Relaxed structures from a DFT study of the aqueous cleavage of the Y-O bond of Y(OH)2(H2O)-OY(OH)2(H2O) (a cluster model of Y2O3) by H3PO4; 3 further explicit waters

They can include metastable forms and fragments. Learned potentials proposed many of the starting structures.

The reactants' complex (17 H, 14 O, 1 P and 2 Y atoms, singlet), relaxed in B3LYP-D4 in a continuum of water:
34
pbc="F F F"
O -2.161 0.163 -1.035
Y -0.691 -0.848 -2.364
O 1.19 -2.135 -1.717
O -1.181 -0.953 -4.389
O 0.65 0.946 -2.028
Y 0.835 2.185 -0.182
O -0.027 1.871 1.984
O 1.928 3.931 -0.445
O 2.364 0.579 0.575
O -0.071 -1.689 3.094
P -0.382 -1.706 1.609
O -1.178 -2.91 1.119
O -1.328 -0.394 1.388
O 0.888 -1.505 0.756
O -1.694 -2.803 -1.44
O -1.437 2.585 -0.609
O 1.468 0.437 3.74
H -3.104 -0.039 -1.118
H 2.055 -1.804 -2.004
H 1.816 -0.272 0.716
H -1.486 -0.912 -5.3
H 0.609 1.516 2.66
H 2.417 4.73 -0.662
H 1.401 1.002 -2.639
H 2.772 0.772 1.434
H -0.644 1.102 1.857
H 1.149 -1.984 -0.712
H -1.667 -0.244 0.445
H -1.51 -2.889 -0.443
H -1.421 -3.646 -1.834
H -1.961 2.993 0.098
H -1.85 1.664 -0.789
H 0.917 -0.377 3.56
H 1.334 0.634 4.679

The products' complex (17 H, 14 O, 1 P and 2 Y atoms, singlet), relaxed in B3LYP-D4 in a continuum of water:
34
pbc="F F F"
O 0.255 -0.334 2.521
Y -1.976 -0.695 1.947
O -3.408 -0.56 0.092
O -1.821 1.613 1.352
O -1.544 -2.704 1.184
Y 0.186 -0.376 -1.636
O -1.962 -0.494 -2.009
O 1.252 0.32 -3.568
O 0.321 -2.397 -0.529
O 2.064 0.334 -0.459
P 1.475 1.704 0.043
O 1.436 1.775 1.566
O 2.205 2.88 -0.593
O -0.003 1.585 -0.532
O 2.663 2.492 -3.165
O 2.306 -1.715 1.222
O -3.125 -0.758 3.684
H 0.914 -1.01 2.248
H -2.866 -0.522 -0.789
H -1.496 2.196 2.055
H -1.139 1.68 0.61
H -2.412 -0.02 -2.722
H 0.769 0.396 -4.406
H 1.124 -2.401 0.041
H -0.452 -2.573 0.137
H 0.676 0.533 2.198
H -3.991 0.214 0.081
H 1.814 1.156 -3.469
H 3.613 2.33 -3.269
H -1.38 -3.468 1.753
H 2.375 -0.905 0.641
H 3.208 -1.968 1.463
H 2.527 2.665 -2.181
H -3.607 -0.971 4.488

An intermediate (17 H, 14 O, 1 P and 2 Y atoms, singlet), relaxed in B3LYP-D4 in a continuum of water:
34
pbc="F F F"
O 0.024 0.069 3.507
Y -2.051 -0.234 2.488
O -3.729 0.169 0.907
O -1.533 1.985 1.857
O -1.154 -1.535 0.925
Y -0.363 -0.476 -0.936
O -2.451 0.173 -1.278
O 0.392 0.52 -2.975
O 0.488 -2.398 -2.072
O 1.732 -0.436 0.124
P 1.715 1.069 0.563
O 1.804 1.211 2.084
O 2.8 1.865 -0.156
O 0.275 1.496 0.058
O 2.952 1.199 -2.703
O 3.061 -1.588 -1.872
O -3.093 -1.278 3.988
H 0.432 -0.687 3.955
H -4.46 -0.465 0.855
H -0.818 1.898 1.141
H -2.251 2.504 1.466
H -2.675 0.922 -1.848
H 0.283 0 -3.786
H 1.473 -2.256 -2.131
H 0.362 -3.268 -1.661
H 0.76 0.514 2.937
H -3.275 0.187 -0.034
H 1.353 0.803 -2.956
H 3.292 1.945 -3.22
H -0.552 -2.218 1.257
H 3.212 -0.83 -2.466
H 2.695 -1.145 -1.057
H 2.942 1.502 -1.741
H -3.641 -1.219 4.779

An intermediate (17 H, 14 O, 1 P and 2 Y atoms, singlet), relaxed in B3LYP-D4 in a continuum of water:
34
pbc="F F F"
O -2.296 0.047 -0.621
Y -1.194 -1.035 -2.239
O 0.795 -2.302 -1.959
O -2.091 -1.164 -4.123
O 0.229 0.695 -2.137
Y 0.853 1.766 -0.255
O 1.016 2.587 1.949
O 1.821 3.435 -1.058
O 2.693 0.304 -0.039
O 0.764 -1.347 2.913
P 0.295 -1.567 1.489
O -0.876 -2.526 1.348
O -0.25 -0.1 0.964
O 1.461 -1.91 0.541
O -2.008 -2.883 -0.968
O -1.424 2.461 -0.276
O 0.679 1.025 4.041
H -3.166 -0.255 -0.327
H 1.088 -2.202 -0.994
H 3.385 0.516 0.606
H -2.605 -1.107 -4.934
H 1.632 3.295 2.189
H 2.28 4.217 -1.378
H 0.746 0.893 -2.931
H 2.33 -0.608 0.211
H 0.879 2.021 2.769
H 0.71 -3.256 -2.112
H -1.151 -0.14 0.491
H -1.577 -2.804 -0.052
H -1.782 -3.766 -1.297
H -1.771 2.873 0.53
H -1.942 1.598 -0.406
H -0.199 1.131 4.439
H 0.677 0.109 3.627

An intermediate (17 H, 14 O, 1 P and 2 Y atoms, singlet), relaxed in B3LYP-D4 in a continuum of water:
34
pbc="F F F"
O -2.235 -0.062 -1.066
Y -0.614 -1.033 -2.531
O 1.292 -2.166 -1.79
O -0.976 -1.125 -4.571
O 0.471 0.849 -2.055
Y 0.707 1.65 0.051
O 0.354 2.453 2.249
O 1.903 3.345 -0.375
O 2.564 0.235 0.438
O 0.051 -1.485 2.926
P -0.063 -1.604 1.405
O -1.141 -2.625 0.999
O -0.442 -0.204 0.788
O 1.314 -2.004 0.786
O -1.586 -2.895 -1.479
O -1.475 2.572 -0.436
O -0.468 0.774 4.101
H -3.083 -0.516 -0.943
H 2.14 -1.806 -2.093
H 2.191 -0.693 0.632
H -1.137 -1.143 -5.519
H 0.908 3.144 2.64
H 2.53 4.07 -0.452
H 0.796 1.399 -2.782
H 3.181 0.45 1.153
H 0.057 1.85 2.997
H 1.325 -2.143 -0.764
H -1.707 -0.167 -0.206
H -1.412 -2.83 -0.456
H -1.257 -3.763 -1.759
H -1.964 2.972 0.301
H -2.03 1.826 -0.751
H 0.075 0.793 4.903
H -0.266 -0.116 3.66

An intermediate (17 H, 14 O, 1 P and 2 Y atoms, singlet), relaxed in B3LYP-D4 in a continuum of water:
34
pbc="F F F"
O -0.692 0.655 3.428
Y -2.498 0.168 2.014
O -3.841 0.089 0.105
O -1.768 2.19 1.044
O -1.272 -1.372 0.988
Y -0.238 -0.763 -0.954
O -2.264 -0.507 -1.782
O 0.666 0.273 -2.938
O 0.784 -2.562 -1.69
O 1.807 -0.575 0.601
P 1.699 1.055 0.75
O 1.491 1.357 2.217
O 2.929 1.674 0.128
O 0.409 1.298 -0.086
O 3.227 0.863 -2.39
O 3.298 -1.724 -1.237
O -3.791 -0.573 3.504
H -0.46 0.019 4.122
H -4.605 -0.507 0.102
H -1.6 2.949 1.623
H -0.89 1.964 0.602
H -2.44 -0.066 -2.624
H 0.638 -0.274 -3.738
H 2.418 -2.122 -1.508
H 0.629 -3.429 -1.292
H 0.175 0.916 2.967
H -3.26 -0.153 -0.727
H 1.622 0.534 -2.823
H 3.177 1.254 -1.47
H -0.71 -1.912 1.565
H 2.532 -0.938 0.002
H 3.418 -0.949 -1.822
H 3.755 1.473 -2.926
H -4.346 -0.303 4.246

An intermediate (17 H, 14 O, 1 P and 2 Y atoms, singlet), relaxed in B3LYP-D4 in a continuum of water:
34
pbc="F F F"
O 0.482 0.265 3.284
Y -1.579 -0.303 2.299
O -3.053 -0.64 0.715
O -1.393 1.909 1.582
O -0.087 -1.554 0.913
Y 0.494 -0.356 -1.235
O -1.817 -0.129 -1.435
O 0.991 0.804 -3.191
O 0.74 -2.352 -2.081
O 2.417 0.193 -0.199
P 2.036 1.605 0.377
O 2.124 1.63 1.905
O 2.886 2.705 -0.255
O 0.532 1.71 -0.097
O 2.679 2.785 -2.866
O -0.669 -3.733 -0.347
O -2.505 -1.047 4.053
H 0.982 -0.422 3.749
H -3.67 -1.381 0.652
H -0.628 1.923 0.901
H -2.158 2.325 1.157
H -2.167 0.695 -1.804
H 1.215 0.317 -3.998
H 1.467 -2.811 -2.52
H -0.153 -3.328 -1.116
H 1.162 0.801 2.723
H -2.379 -0.343 -0.587
H 1.634 1.58 -3.122
H 2.772 2.799 -1.859
H 0.754 -1.723 1.373
H -0.402 -2.454 0.553
H -1.59 -3.782 -0.645
H 2.297 3.643 -3.103
H -3.412 -1.332 4.227

A reactant or product on its own (6 H, 7 O, 1 P and 1 Y atoms, singlet), relaxed in B3LYP-D4 in a continuum of water:
15
pbc="F F F"
O 1.859 -0.879 1.458
P 0.845 -1.885 0.921
O 1.403 -3.158 0.357
O -0.091 -2.36 2.172
O -0.126 -1.165 -0.063
Y -0.536 0.832 -0.755
O -2.257 1.638 0.113
O 1.312 1.421 0.482
O -0.548 1.135 -3.076
H 1.614 0.56 0.957
H -0.475 -1.613 2.66
H -2.817 1.368 0.852
H 1.249 2.121 1.151
H -1.329 1.467 -3.55
H -0.103 0.517 -3.679
